Relaxed structures: Fm-3m SrS(100) on Fm-3m RbH(100)

1 cell of SrS(100) on 1 of RbH(100), with [01-1] along [011]; the film is strained by −1.1% and −1.1% in the plane and +0.6% along its normal. The learned potential PET-MAD placed the film on the substrate, for up to three pairs of terminations. DFT then relaxed up to 6 Å on each side of the interface, with the rest of the substrate held and the rest of the film rigid, and the same atoms of each slab alone.

The interface (7 H, 7 Rb, 6 S and 6 Sr atoms), relaxed in r2SCAN+rVV10:
26
Lattice="4.2148 0 0 0 4.2148 0 0 0 50.4" pbc="T T F"
Rb 4.214 4.213 7.209
H 2.102 2.103 7.283
H 4.213 0.002 10.175
Rb 2.117 2.116 10.189
Rb 0 0 13.169
H 2.107 2.107 13.169
H 0 0 16.15
Rb 2.107 2.107 16.15
Rb 0 0 19.13
H 2.107 2.107 19.13
Rb 2.09 2.1 22.11
H 4.198 4.207 22.064
Rb 4.171 4.196 24.99
H 2.061 2.086 25.267
Sr 2.051 2.08 28.095
S 4.157 4.187 28.143
S 2.047 2.078 31.119
Sr 4.155 4.186 31.128
Sr 2.046 2.077 34.143
S 4.153 4.185 34.143
S 2.046 2.077 37.173
Sr 4.153 4.185 37.173
Sr 2.05 2.081 40.204
S 4.157 4.19 40.187
S 2.05 2.082 43.2
Sr 4.158 4.188 43.156

The strained slab of Fm-3m SrS(100) alone (6 S and 6 Sr atoms), relaxed in r2SCAN+rVV10:
12
Lattice="4.2148 0 0 0 4.2148 0 0 0 28.8" pbc="T T F"
Sr 2.034 2.072 6.9
S 4.141 4.181 6.856
S 2.03 2.073 9.873
Sr 4.138 4.179 9.854
Sr 2.033 2.069 12.887
S 4.141 4.176 12.887
S 2.033 2.069 15.917
Sr 4.141 4.176 15.917
Sr 2.037 2.072 18.948
S 4.144 4.181 18.932
S 2.038 2.073 21.944
Sr 4.145 4.179 21.901
